Relaxed structures from a DFT study of Hf at the coincidence interface of Cu(111) with N-terminated TiN(111)

They can include metastable forms and reference structures, such as a clean host or a free molecule. Learned potentials proposed many of the starting structures, and made any amorphous part.

A periodic cell (Cu83HfN36Ti27), relaxed in r2SCAN with the first 30 atoms held:
147
Lattice="7.5849 4.3791 0 -7.5849 4.3791 0 0 0 22.9093" pbc="T T T"
Ti -0.851 1.461 18.439
Ti -3.37 2.925 18.439
Ti 1.687 2.925 18.439
Ti -5.907 4.39 18.439
Ti -0.851 4.391 18.439
Ti 4.206 4.391 18.439
Ti -3.379 5.839 18.439
Ti 1.677 5.84 18.439
Ti -0.841 7.304 18.439
N -5.062 2.926 19.383
N -0.005 2.925 19.383
N 5.052 2.926 19.383
N -0.005 0.006 19.515
N -2.533 1.466 19.525
N 2.523 1.466 19.525
N -2.533 4.385 19.515
N 2.523 4.385 19.515
N -0.005 5.845 19.525
Cu -1.255 0.756 21.129
Cu -2.557 2.927 21.129
Cu 2.499 2.927 21.129
Cu -6.315 5.093 21.129
Cu -3.784 5.135 21.129
Cu -1.259 5.093 21.129
Cu 1.273 5.135 21.129
Cu 3.798 5.093 21.129
Cu -0.029 7.306 21.129
Cu -5.062 2.926 21.278
Cu -0.005 2.925 21.278
Cu 5.052 2.926 21.278
Cu -1.374 2.191 0.297
Cu 1.172 2.18 0.313
Cu 3.682 2.195 0.295
Cu -5.149 4.394 0.306
Cu -2.625 4.382 0.261
Cu -0.091 4.394 0.305
Cu 2.431 4.381 0.259
Cu 4.965 4.394 0.307
Cu 7.487 4.381 0.26
Cu -1.354 6.558 0.313
Cu 1.156 6.573 0.299
Cu 3.701 6.561 0.314
Cu -0.191 1.454 2.347
Cu 6.135 3.65 2.349
Cu -3.978 3.652 2.349
Cu -1.457 3.651 2.34
Cu 1.078 3.651 2.346
Cu 3.6 3.654 2.343
Cu -2.723 5.837 2.342
Cu 2.34 5.833 2.347
Cu 1.071 8.032 2.344
Cu 2.34 1.461 2.359
Cu -0.186 5.838 2.361
Cu 4.868 5.839 2.363
Cu 0.989 0.727 4.405
Cu -2.809 2.919 4.399
Cu -0.278 2.916 4.394
Cu 2.25 2.919 4.395
Cu 4.774 2.922 4.398
Cu -4.073 5.109 4.402
Cu -1.548 5.11 4.391
Cu 0.99 5.101 4.402
Cu 3.517 5.106 4.413
Cu 6.045 5.104 4.403
Cu -0.278 7.295 4.399
Cu 2.252 7.293 4.396
Cu -1.634 2.185 6.442
Cu 3.413 2.19 6.449
Cu -2.905 4.379 6.44
Cu -0.374 4.381 6.435
Cu 7.228 4.371 6.446
Cu -1.643 6.574 6.446
Cu 0.894 6.551 6.442
Cu 0.901 2.189 6.453
Cu -5.416 4.365 6.456
Cu 2.166 4.366 6.454
Cu 4.7 4.378 6.476
Cu 3.429 6.561 6.464
Cu 2.05 1.439 8.528
Cu -0.451 1.456 8.474
Cu -4.221 3.626 8.537
Cu 3.34 3.63 8.532
Cu -1.743 3.652 8.469
Cu 0.799 3.661 8.508
Cu 5.913 3.657 8.539
Cu -3.015 5.839 8.486
Cu 2.069 5.808 8.492
Cu -0.507 5.852 8.498
Cu 4.605 5.851 8.542
Cu 0.826 7.973 8.486
Cu -0.641 2.905 10.437
Cu 0.618 0.573 10.472
Cu 4.621 2.9 10.485
Cu -4.337 5.06 10.529
Cu -1.86 5.064 10.515
Cu 3.266 5.125 10.523
Cu 0.634 5.215 10.48
Cu 2.045 7.277 10.496
Cu 5.746 5.109 10.552
Cu -3.068 2.898 10.8
Cu -0.54 7.262 10.769
Hf 1.882 2.906 10.993
N -2.479 1.458 12.293
N -5 2.921 12.348
N 0.131 2.915 12.27
N -7.535 4.39 12.301
N -2.477 4.379 12.288
N 2.594 4.361 12.294
N 0.055 5.83 12.298
N -4.988 5.853 12.304
N -2.498 7.299 12.363
Ti -1.606 2.921 13.326
Ti 5.947 4.385 13.322
Ti -1.637 5.836 13.31
Ti 0.897 7.303 13.304
Ti 0.882 1.425 13.426
Ti -4.164 4.384 13.375
Ti 0.879 4.414 13.418
Ti 3.418 5.835 13.371
Ti 3.467 2.921 13.489
N -0.809 1.465 14.659
N -3.319 2.921 14.651
N 1.721 2.922 14.679
N -5.858 4.372 14.671
N -0.809 4.38 14.657
N 4.258 4.396 14.681
N -3.325 5.827 14.681
N 1.726 5.849 14.669
N -0.804 7.3 14.663
Ti -2.492 1.455 15.878
Ti 2.549 1.471 15.916
Ti -5.039 2.923 15.884
Ti 0.043 2.922 15.901
Ti -7.554 4.383 15.888
Ti -2.49 4.39 15.877
Ti 2.55 4.374 15.915
Ti 0.03 5.842 15.885
Ti -2.5 7.302 15.9
N 0.856 1.46 17.126
N -1.672 2.924 17.113
N 3.389 2.924 17.129
N -4.192 4.38 17.116
N 0.856 4.388 17.124
N 5.919 4.386 17.122
N -1.666 5.841 17.122
N 3.392 5.847 17.116
N 0.858 7.302 17.119

A periodic cell (Cu83HfN36Ti27), relaxed in r2SCAN with the first 30 atoms held:
147
Lattice="7.5849 4.3791 0 -7.5849 4.3791 0 0 0 22.9093" pbc="T T T"
Ti -0.851 1.461 18.439
Ti -3.37 2.925 18.439
Ti 1.687 2.925 18.439
Ti -5.907 4.39 18.439
Ti -0.851 4.391 18.439
Ti 4.206 4.391 18.439
Ti -3.379 5.839 18.439
Ti 1.677 5.84 18.439
Ti -0.841 7.304 18.439
N -5.062 2.926 19.383
N -0.005 2.925 19.383
N 5.052 2.926 19.383
N -0.005 0.006 19.515
N -2.533 1.466 19.525
N 2.523 1.466 19.525
N -2.533 4.385 19.515
N 2.523 4.385 19.515
N -0.005 5.845 19.525
Cu -1.255 0.756 21.129
Cu -2.557 2.927 21.129
Cu 2.499 2.927 21.129
Cu -6.315 5.093 21.129
Cu -3.784 5.135 21.129
Cu -1.259 5.093 21.129
Cu 1.273 5.135 21.129
Cu 3.798 5.093 21.129
Cu -0.029 7.306 21.129
Cu -5.062 2.926 21.278
Cu -0.005 2.925 21.278
Cu 5.052 2.926 21.278
Cu -1.4 2.035 0.289
Cu 1.147 2.021 0.308
Cu -5.175 4.236 0.331
Cu -2.654 4.224 0.26
Cu -0.119 4.234 0.324
Cu 2.403 4.224 0.262
Cu 4.935 4.237 0.328
Cu -3.927 6.416 0.291
Cu -1.381 6.4 0.308
Cu 1.129 6.415 0.29
Cu 3.675 6.402 0.309
Cu -0.126 8.605 0.26
Cu -0.245 1.139 2.339
Cu -1.51 3.335 2.345
Cu 3.546 3.337 2.349
Cu -2.772 5.517 2.34
Cu 2.283 5.519 2.341
Cu 1.017 7.718 2.345
Cu -4.03 3.334 2.364
Cu 1.027 3.331 2.358
Cu -5.298 5.531 2.375
Cu -0.24 5.524 2.364
Cu 4.813 5.53 2.373
Cu -1.504 7.714 2.357
Cu -0.352 2.448 4.396
Cu -2.881 2.456 4.423
Cu 2.176 2.459 4.425
Cu -6.674 4.646 4.406
Cu -4.143 4.644 4.413
Cu -1.615 4.634 4.402
Cu 0.915 4.633 4.407
Cu 3.437 4.644 4.408
Cu 5.967 4.645 4.406
Cu -2.881 6.827 4.394
Cu -0.351 6.827 4.397
Cu 2.174 6.831 4.395
Cu -5.519 3.761 6.45
Cu 4.601 3.758 6.447
Cu -1.726 5.932 6.444
Cu 0.801 5.933 6.442
Cu -0.459 8.132 6.428
Cu -1.728 1.575 6.466
Cu 0.797 1.578 6.47
Cu -0.457 3.743 6.462
Cu -2.994 3.769 6.476
Cu 2.069 3.767 6.486
Cu -4.259 5.957 6.465
Cu 3.324 5.955 6.463
Cu -0.59 0.666 8.496
Cu -4.378 2.896 8.522
Cu -1.839 2.873 8.546
Cu 3.246 2.897 8.525
Cu -0.582 5.024 8.512
Cu -5.647 5.062 8.506
Cu -3.141 5.096 8.538
Cu 1.934 5.09 8.55
Cu 4.486 5.066 8.499
Cu -1.808 7.214 8.473
Cu 0.695 7.223 8.465
Cu 0.695 2.863 8.579
Cu -6.982 4.1 10.441
Cu -3.31 1.987 10.506
Cu 1.974 1.978 10.52
Cu 5.511 4.019 10.487
Cu 3.028 4.223 10.528
Cu -2.018 4.252 10.512
Cu -0.632 6.335 10.522
Cu -4.486 4.186 10.612
Cu 0.564 4.188 10.63
Cu -3.198 6.375 10.672
Cu 1.849 6.416 10.662
Hf -0.753 1.821 10.998
N 0.016 0.206 12.27
N 2.556 1.546 12.34
N -2.439 1.607 12.275
N -5.011 3.041 12.28
N 0.05 3.075 12.346
N 5.102 3.05 12.28
N 0.044 5.931 12.317
N -2.495 4.465 12.374
N 2.546 4.486 12.365
Ti 3.404 3.026 13.296
Ti -1.647 5.949 13.292
Ti 3.42 5.95 13.337
Ti 0.868 7.431 13.305
Ti -4.18 4.486 13.364
Ti 0.882 4.498 13.427
Ti 5.921 4.469 13.395
Ti 0.919 1.576 13.466
Ti -1.673 3.07 13.505
N -0.819 1.538 14.685
N -3.359 2.995 14.682
N 1.725 3.013 14.691
N -5.881 4.452 14.669
N -0.816 4.485 14.695
N 4.235 4.463 14.66
N -3.345 5.923 14.67
N 1.716 5.944 14.659
N -0.814 7.382 14.65
Ti 0.01 0.077 15.901
Ti -2.499 1.523 15.91
Ti 2.544 1.53 15.901
Ti -5.034 2.994 15.879
Ti 0.013 2.975 15.927
Ti 5.074 2.985 15.881
Ti -2.507 4.446 15.906
Ti 2.559 4.436 15.887
Ti 0.003 5.914 15.883
N 0.856 1.502 17.129
N -1.68 2.965 17.133
N 3.382 2.966 17.122
N -4.207 4.424 17.126
N 0.855 4.432 17.12
N 5.906 4.418 17.122
N -1.674 5.888 17.124
N 3.378 5.884 17.116
N 0.852 7.343 17.115

A periodic cell (Cu83HfN36Ti27), relaxed in r2SCAN with the first 30 atoms held:
147
Lattice="7.5849 4.3791 0 -7.5849 4.3791 0 0 0 22.9093" pbc="T T T"
Ti -0.851 1.461 18.439
Ti -3.37 2.925 18.439
Ti 1.687 2.925 18.439
Ti -5.907 4.39 18.439
Ti -0.851 4.391 18.439
Ti 4.206 4.391 18.439
Ti -3.379 5.839 18.439
Ti 1.677 5.84 18.439
Ti -0.841 7.304 18.439
N -5.062 2.926 19.383
N -0.005 2.925 19.383
N 5.052 2.926 19.383
N -0.005 0.006 19.515
N -2.533 1.466 19.525
N 2.523 1.466 19.525
N -2.533 4.385 19.515
N 2.523 4.385 19.515
N -0.005 5.845 19.525
Cu -1.255 0.756 21.129
Cu -2.557 2.927 21.129
Cu 2.499 2.927 21.129
Cu -6.315 5.093 21.129
Cu -3.784 5.135 21.129
Cu -1.259 5.093 21.129
Cu 1.273 5.135 21.129
Cu 3.798 5.093 21.129
Cu -0.029 7.306 21.129
Cu -5.062 2.926 21.278
Cu -0.005 2.925 21.278
Cu 5.052 2.926 21.278
Cu -0.002 0.007 0.259
Cu -1.283 2.195 0.307
Cu 1.263 2.185 0.305
Cu 3.776 2.196 0.305
Cu -5.055 4.393 0.305
Cu -2.537 4.386 0.259
Cu 0.001 4.396 0.307
Cu 2.523 4.38 0.259
Cu 5.058 4.396 0.308
Cu -1.263 6.563 0.308
Cu 1.246 6.574 0.307
Cu 3.794 6.563 0.308
Cu -0.008 1.464 2.349
Cu 2.524 1.466 2.349
Cu -6.326 3.655 2.349
Cu -3.794 3.653 2.348
Cu -1.282 3.664 2.34
Cu 1.261 3.656 2.348
Cu 3.789 3.658 2.349
Cu 6.332 3.663 2.34
Cu -2.533 5.843 2.35
Cu 2.522 5.827 2.34
Cu -2.533 1.466 2.371
Cu -0.005 5.845 2.371
Cu -1.258 0.742 4.418
Cu 1.262 0.737 4.389
Cu -2.539 2.931 4.418
Cu -0.03 2.943 4.379
Cu 2.527 2.926 4.389
Cu 5.083 2.943 4.379
Cu -3.795 5.116 4.389
Cu -1.276 5.122 4.419
Cu 1.262 5.106 4.418
Cu 3.791 5.105 4.419
Cu 0.008 7.311 4.418
Cu 2.527 7.273 4.379
Cu 1.214 2.223 6.399
Cu 3.839 2.225 6.401
Cu -5.058 4.331 6.399
Cu 0.019 0.019 6.479
Cu -1.288 2.21 6.475
Cu -2.552 4.398 6.479
Cu -0.022 4.398 6.474
Cu 2.526 4.361 6.479
Cu 5.077 4.398 6.475
Cu -1.245 6.588 6.474
Cu 1.262 6.551 6.474
Cu 3.789 6.551 6.476
Cu -0.085 1.451 8.547
Hf 2.525 1.466 8.542
Cu -3.74 3.593 8.549
Cu -1.266 3.663 8.546
Cu 1.238 3.726 8.544
Cu 3.819 3.735 8.549
Cu 6.324 3.652 8.547
Cu -2.457 5.832 8.546
Cu 2.52 5.843 8.546
Cu 1.213 7.978 8.544
Cu -2.531 1.466 8.58
Cu -0.002 5.845 8.579
Cu 0.032 2.908 10.498
Cu 5.022 2.904 10.499
Cu -5.062 2.963 10.498
Cu -2.478 2.91 10.647
Cu -1.254 5.121 10.649
Cu 1.249 5.122 10.647
Cu 6.278 5.076 10.648
Cu 3.776 5.168 10.648
Cu -0.004 7.289 10.648
Cu 1.216 0.731 10.722
Cu 2.544 2.966 10.724
Cu -3.771 5.077 10.724
N -0.01 0.006 12.276
N -2.531 1.465 12.274
N 2.526 1.465 12.28
N -2.528 4.379 12.276
N 2.529 4.391 12.275
N -0.002 5.845 12.269
N -5.056 2.927 12.399
N -0.003 2.923 12.399
N 5.052 2.927 12.4
Ti -1.694 2.926 13.345
Ti 0.841 4.388 13.338
Ti 5.899 4.392 13.346
Ti -1.688 5.845 13.339
Ti 3.371 5.841 13.345
Ti 0.838 7.306 13.338
Ti 0.84 1.464 13.37
Ti 3.365 2.928 13.371
Ti -4.214 4.389 13.371
N -0.849 1.465 14.669
N -3.372 2.924 14.67
N 1.681 2.927 14.67
N -5.904 4.384 14.669
N -0.847 4.388 14.667
N 4.211 4.388 14.669
N -3.373 5.845 14.67
N 1.68 5.843 14.666
N -0.843 7.304 14.667
Ti -0.002 0.006 15.894
Ti -2.532 1.465 15.892
Ti 2.524 1.466 15.899
Ti -5.062 2.928 15.896
Ti 0 2.925 15.895
Ti 5.051 2.922 15.895
Ti -2.533 4.388 15.895
Ti 2.523 4.384 15.895
Ti -0.004 5.844 15.895
N 0.839 1.464 17.122
N -1.692 2.925 17.119
N 3.365 2.926 17.122
N -4.217 4.386 17.122
N 0.838 4.388 17.121
N 5.895 4.388 17.119
N -1.687 5.844 17.121
N 3.369 5.844 17.12
N 0.836 7.303 17.121

A slab (Cu84HfN36Ti27), relaxed in r2SCAN with the first 30 atoms held:
148
Lattice="7.5849 4.3791 0 -7.5849 4.3791 0 0 0 34.14" pbc="T T F"
Ti -0.851 1.46 12.562
Ti -3.37 2.925 12.562
Ti 1.687 2.925 12.562
Ti -5.908 4.39 12.562
Ti -0.851 4.39 12.562
Ti 4.206 4.39 12.562
Ti -3.38 5.839 12.562
Ti 1.677 5.839 12.562
Ti -0.842 7.304 12.562
N -5.062 2.925 13.506
N -0.005 2.925 13.506
N 5.052 2.925 13.506
N -0.005 0.006 13.638
N -2.534 1.465 13.649
N 2.523 1.465 13.649
N -2.534 4.385 13.638
N 2.523 4.385 13.638
N -0.005 5.844 13.649
Cu -1.256 0.756 15.253
Cu -2.558 2.927 15.253
Cu 2.499 2.927 15.253
Cu -6.316 5.093 15.253
Cu -3.784 5.134 15.253
Cu -1.259 5.093 15.253
Cu 1.273 5.135 15.253
Cu 3.798 5.093 15.253
Cu -0.029 7.306 15.253
Cu -5.062 2.925 15.401
Cu -0.005 2.925 15.401
Cu 5.052 2.925 15.401
Hf 1.682 2.925 5.271
N 2.477 1.546 6.388
N 0.09 2.924 6.389
N 2.478 4.303 6.388
N 0.014 0.036 6.52
N -2.538 1.474 6.462
N -5.05 2.924 6.464
N 5.016 2.924 6.52
N -2.538 4.375 6.462
N 0.014 5.813 6.52
Ti -1.708 2.924 7.321
Ti -4.208 4.368 7.323
Ti 5.894 4.387 7.325
Ti -1.691 5.841 7.326
Ti 3.376 5.86 7.323
Ti 0.842 7.303 7.327
Ti 0.794 1.387 7.566
Ti 3.456 2.924 7.567
Ti 0.794 4.461 7.566
N -3.374 2.924 8.742
N -0.858 1.478 8.783
N 1.682 2.925 8.843
N -5.888 4.383 8.785
N -0.858 4.372 8.784
N 4.203 4.401 8.784
N -3.383 5.827 8.784
N 1.697 5.845 8.784
N -0.847 7.304 8.816
Ti 2.518 1.474 10.046
Ti 0.007 2.924 10.044
Ti 5.065 2.924 10.018
Ti -2.521 4.403 9.974
Ti 2.518 4.375 10.045
Ti 5.064 5.824 9.974
Ti -0.01 5.856 10.019
Ti 2.502 7.303 9.977
Ti -0.011 8.751 10.019
N 0.835 1.46 11.247
N -1.698 2.924 11.227
N 3.372 2.924 11.246
N -4.214 4.377 11.227
N 0.835 4.389 11.246
N 5.891 4.39 11.247
N -1.693 5.838 11.247
N 3.372 5.851 11.227
N 0.845 7.303 11.247
Cu 0 0.009 17.306
Cu -2.528 4.388 17.306
Cu 2.528 4.388 17.306
Cu -3.787 2.188 17.352
Cu -1.277 2.199 17.352
Cu 1.27 2.189 17.352
Cu 3.78 2.2 17.353
Cu -5.05 4.4 17.351
Cu 0.007 4.399 17.352
Cu 5.063 4.399 17.352
Cu -1.258 6.568 17.352
Cu 1.251 6.579 17.353
Cu -2.525 1.473 19.421
Cu 0.002 1.468 19.406
Cu 2.532 1.472 19.421
Cu -6.32 3.665 19.406
Cu -3.784 3.664 19.405
Cu -1.264 3.665 19.406
Cu 1.273 3.664 19.406
Cu 3.793 3.665 19.406
Cu 6.329 3.664 19.405
Cu -2.526 5.847 19.406
Cu 2.531 5.847 19.406
Cu 0.003 5.852 19.421
Cu -1.255 0.746 21.476
Cu 1.272 0.746 21.477
Cu -5.048 2.936 21.468
Cu -2.519 2.937 21.476
Cu 0.009 2.936 21.468
Cu 2.537 2.937 21.476
Cu 5.065 2.936 21.468
Cu -3.783 5.125 21.477
Cu -1.257 5.125 21.477
Cu 1.273 5.125 21.477
Cu 3.8 5.125 21.477
Cu 0.009 7.316 21.477
Cu 0.011 0.019 23.54
Cu -3.782 2.209 23.539
Cu -1.252 2.209 23.539
Cu 1.275 2.209 23.539
Cu 3.805 2.209 23.539
Cu -5.045 4.398 23.539
Cu -2.517 4.398 23.54
Cu 0.011 4.398 23.539
Cu 2.539 4.398 23.54
Cu 5.068 4.398 23.539
Cu -1.254 6.588 23.539
Cu 1.276 6.588 23.539
Cu -2.512 1.482 25.598
Cu 0.016 1.482 25.599
Cu 2.544 1.482 25.598
Cu -6.305 3.672 25.599
Cu -3.777 3.672 25.599
Cu -1.248 3.672 25.599
Cu 1.28 3.672 25.599
Cu 3.809 3.672 25.599
Cu 6.337 3.671 25.599
Cu -2.512 5.861 25.599
Cu 0.016 5.861 25.598
Cu 2.544 5.861 25.598
Cu -1.249 0.752 27.639
Cu 1.279 0.752 27.639
Cu -5.041 2.942 27.639
Cu -2.513 2.942 27.639
Cu 0.016 2.942 27.64
Cu 2.544 2.942 27.639
Cu 5.072 2.942 27.64
Cu -3.777 5.131 27.639
Cu -1.249 5.131 27.639
Cu 1.279 5.131 27.639
Cu 3.808 5.131 27.639
Cu 0.015 7.321 27.64

A slab (Cu83HfN36Ti27), relaxed in r2SCAN with the first 30 atoms held:
147
Lattice="7.5849 4.3791 0 -7.5849 4.3791 0 0 0 34.14" pbc="T T F"
Ti -0.851 1.46 12.562
Ti -3.37 2.925 12.562
Ti 1.687 2.925 12.562
Ti -5.908 4.39 12.562
Ti -0.851 4.39 12.562
Ti 4.206 4.39 12.562
Ti -3.38 5.839 12.562
Ti 1.677 5.839 12.562
Ti -0.842 7.304 12.562
N -5.062 2.925 13.506
N -0.005 2.925 13.506
N 5.052 2.925 13.506
N -0.005 0.006 13.638
N -2.534 1.465 13.649
N 2.523 1.465 13.649
N -2.534 4.385 13.638
N 2.523 4.385 13.638
N -0.005 5.844 13.649
Cu -1.256 0.756 15.253
Cu -2.558 2.927 15.253
Cu 2.499 2.927 15.253
Cu -6.316 5.093 15.253
Cu -3.784 5.134 15.253
Cu -1.259 5.093 15.253
Cu 1.273 5.135 15.253
Cu 3.798 5.093 15.253
Cu -0.029 7.306 15.253
Cu -5.062 2.925 15.401
Cu -0.005 2.925 15.401
Cu 5.052 2.925 15.401
N -0.005 0.006 6.497
N -2.533 1.465 6.497
N 2.523 1.465 6.497
N -5.061 2.925 6.497
N -0.005 2.925 6.497
N 5.052 2.925 6.497
N -2.533 4.385 6.497
N 2.523 4.385 6.497
N -0.005 5.844 6.497
Ti 0.838 1.465 7.305
Ti -1.69 2.925 7.305
Ti 3.366 2.925 7.305
Ti -4.219 4.385 7.305
Ti 0.838 4.385 7.305
Ti 5.894 4.385 7.305
Ti -1.691 5.845 7.305
Ti 3.366 5.845 7.305
Ti 0.838 7.304 7.305
N -0.848 1.464 8.843
N -3.375 2.925 8.843
N 1.681 2.925 8.843
N -5.905 4.385 8.843
N -0.848 4.385 8.843
N 4.209 4.385 8.843
N -3.376 5.844 8.843
N 1.68 5.843 8.843
N -0.847 7.304 8.843
Ti -0.005 0.005 9.989
Ti -2.533 1.464 9.989
Ti 2.524 1.464 9.989
Ti -5.061 2.924 9.991
Ti -0.004 2.924 9.991
Ti 5.052 2.924 9.991
Ti -2.533 4.383 9.989
Ti 2.524 4.384 9.989
Ti -0.005 5.844 9.989
N 0.838 1.465 11.235
N -1.69 2.924 11.235
N 3.366 2.925 11.235
N -4.219 4.384 11.234
N 0.838 4.384 11.235
N 5.894 4.384 11.235
N -1.69 5.844 11.235
N 3.367 5.844 11.235
N 0.838 7.303 11.234
Cu -0.006 0.004 17.308
Cu -2.533 4.382 17.308
Cu 2.523 4.383 17.308
Cu -1.281 2.195 17.352
Cu 1.264 2.181 17.355
Cu 3.772 2.195 17.352
Cu -5.055 4.395 17.353
Cu 0.001 4.394 17.355
Cu 5.057 4.393 17.354
Cu -1.263 6.561 17.353
Cu 1.246 6.57 17.352
Cu 3.791 6.56 17.354
Cu -2.531 1.464 19.418
Cu -0.008 1.456 19.41
Cu 2.521 1.461 19.423
Cu -3.795 3.652 19.407
Cu -1.274 3.653 19.41
Cu 1.261 3.652 19.406
Cu 3.781 3.653 19.409
Cu 6.318 3.652 19.407
Cu -2.542 5.838 19.401
Cu -0.008 5.84 19.423
Cu 2.519 5.834 19.409
Cu 1.254 8.028 19.401
Cu -1.264 0.733 21.482
Cu -2.529 2.924 21.481
Cu -0.004 2.921 21.473
Cu 2.522 2.922 21.48
Cu 5.047 2.925 21.472
Cu -6.326 5.098 21.469
Cu -3.8 5.112 21.482
Cu -1.28 5.116 21.469
Cu 1.26 5.108 21.48
Cu 3.795 5.115 21.468
Cu -0.005 7.296 21.482
Cu 2.525 7.294 21.472
Cu -3.79 2.193 23.539
Cu 1.255 2.168 23.537
Cu -5.068 4.365 23.538
Cu -2.547 4.386 23.541
Cu -0.026 4.387 23.537
Cu 2.537 4.387 23.539
Cu 5.058 4.385 23.54
Cu -1.285 6.571 23.538
Cu -0.006 8.744 23.541
Cu -1.262 2.194 23.558
Cu 3.775 2.194 23.555
Cu 1.257 6.556 23.555
Cu -0.056 1.402 25.626
Cu -3.799 3.647 25.605
Cu -1.344 3.634 25.626
Cu 3.857 3.636 25.626
Cu 6.313 3.649 25.605
Cu -6.327 3.661 25.617
Cu -5.015 5.781 25.623
Cu -2.524 5.831 25.617
Cu 5.038 5.831 25.619
Cu -0.031 5.908 25.623
Cu 2.547 5.905 25.625
Hf 1.255 3.647 25.832
Cu 1.257 0.768 27.661
Cu -5.069 2.95 27.677
Cu -2.562 2.897 27.678
Cu -3.771 5.095 27.675
Cu -1.237 5.088 27.661
Cu 3.751 5.088 27.665
Cu 6.282 5.095 27.678
Cu -2.51 7.277 27.677
Cu -0.004 7.329 27.675
Cu -0.054 2.891 27.94
Cu 2.566 2.89 27.938
Cu 1.255 5.161 27.938

A slab (Cu83HfN36Ti27), relaxed in r2SCAN with the first 30 atoms held:
147
Lattice="7.5849 4.3791 0 -7.5849 4.3791 0 0 0 34.14" pbc="T T F"
Ti -0.851 1.46 12.562
Ti -3.37 2.925 12.562
Ti 1.687 2.925 12.562
Ti -5.908 4.39 12.562
Ti -0.851 4.39 12.562
Ti 4.206 4.39 12.562
Ti -3.38 5.839 12.562
Ti 1.677 5.839 12.562
Ti -0.842 7.304 12.562
N -5.062 2.925 13.506
N -0.005 2.925 13.506
N 5.052 2.925 13.506
N -0.005 0.006 13.638
N -2.534 1.465 13.649
N 2.523 1.465 13.649
N -2.534 4.385 13.638
N 2.523 4.385 13.638
N -0.005 5.844 13.649
Cu -1.256 0.756 15.253
Cu -2.558 2.927 15.253
Cu 2.499 2.927 15.253
Cu -6.316 5.093 15.253
Cu -3.784 5.134 15.253
Cu -1.259 5.093 15.253
Cu 1.273 5.135 15.253
Cu 3.798 5.093 15.253
Cu -0.029 7.306 15.253
Cu -5.062 2.925 15.401
Cu -0.005 2.925 15.401
Cu 5.052 2.925 15.401
Hf 1.682 2.925 5.271
N 2.477 1.546 6.388
N 0.089 2.925 6.388
N 2.477 4.304 6.388
N 0.014 0.036 6.52
N -2.539 1.475 6.463
N -5.05 2.925 6.464
N 5.016 2.925 6.52
N -2.539 4.375 6.463
N 0.013 5.814 6.52
Ti -1.708 2.925 7.322
Ti -4.209 4.369 7.324
Ti 5.893 4.388 7.326
Ti -1.692 5.841 7.326
Ti 3.376 5.86 7.324
Ti 0.842 7.304 7.327
Ti 0.793 1.388 7.565
Ti 3.456 2.925 7.567
Ti 0.794 4.462 7.565
N -3.374 2.925 8.743
N -0.858 1.478 8.784
N 1.682 2.925 8.844
N -5.888 4.384 8.785
N -0.858 4.372 8.784
N 4.202 4.402 8.784
N -3.383 5.828 8.784
N 1.697 5.845 8.784
N -0.847 7.305 8.816
Ti 2.518 1.474 10.046
Ti 0.006 2.925 10.044
Ti 5.065 2.925 10.018
Ti -2.522 4.404 9.974
Ti 2.518 4.376 10.045
Ti 7.574 4.372 10.019
Ti 5.063 5.825 9.974
Ti -0.011 5.856 10.019
Ti 2.501 7.304 9.977
N 0.835 1.46 11.246
N -1.698 2.924 11.227
N 3.371 2.924 11.246
N -4.214 4.377 11.227
N 0.835 4.389 11.246
N 5.891 4.39 11.247
N -1.693 5.838 11.247
N 3.371 5.851 11.227
N 0.844 7.304 11.247
Cu -2.534 4.379 17.306
Cu 2.521 4.38 17.307
Cu 7.578 4.38 17.307
Cu -1.283 2.19 17.352
Cu 1.264 2.18 17.353
Cu 3.774 2.191 17.353
Cu -5.056 4.391 17.353
Cu 0.001 4.39 17.354
Cu 5.057 4.39 17.354
Cu -1.264 6.558 17.352
Cu 1.245 6.57 17.352
Cu 3.791 6.559 17.352
Cu -0.009 1.451 19.407
Cu 2.521 1.457 19.425
Cu -3.794 3.649 19.407
Cu -1.274 3.647 19.407
Cu 1.263 3.646 19.41
Cu 3.781 3.648 19.41
Cu -2.537 5.83 19.408
Cu -0.006 5.835 19.422
Cu 2.52 5.83 19.408
Cu 5.048 5.836 19.422
Cu -1.267 8.025 19.407
Cu 1.253 8.029 19.407
Cu 1.256 0.725 21.48
Cu -2.534 2.914 21.476
Cu -0.005 2.911 21.472
Cu 2.522 2.914 21.486
Cu -3.797 5.103 21.481
Cu -1.268 5.1 21.475
Cu 1.26 5.102 21.481
Cu 3.783 5.102 21.481
Cu 6.312 5.1 21.475
Cu -2.535 7.291 21.471
Cu -0.006 7.294 21.476
Cu 2.522 7.296 21.466
Cu -1.269 2.177 23.536
Cu -5.062 4.378 23.541
Cu -2.53 4.372 23.539
Cu 0.002 4.366 23.541
Cu 5.045 4.366 23.541
Cu -1.27 6.556 23.537
Cu 1.262 6.563 23.537
Cu 3.783 6.564 23.537
Cu -0.01 8.751 23.538
Cu 1.261 2.183 23.551
Cu 2.523 4.368 23.553
Cu -3.799 6.562 23.552
Cu 0.004 1.455 25.598
Cu 2.524 1.474 25.637
Cu -3.8 3.641 25.588
Cu -1.266 3.64 25.588
Cu 1.28 3.628 25.638
Cu 3.768 3.628 25.636
Cu -2.542 5.833 25.598
Cu -0.005 5.826 25.587
Cu 2.523 5.819 25.598
Cu 5.051 5.826 25.586
Cu -1.272 8.02 25.587
Cu 1.261 8.021 25.588
Cu -2.535 2.907 27.642
Cu -0.03 2.906 27.608
Cu -6.341 5.077 27.608
Cu -3.786 5.077 27.61
Cu -1.269 5.095 27.637
Cu 1.247 5.119 27.61
Cu 3.796 5.119 27.607
Cu 6.311 5.096 27.634
Cu -2.512 7.285 27.608
Cu -0.007 7.287 27.642
Cu 2.522 7.29 27.637
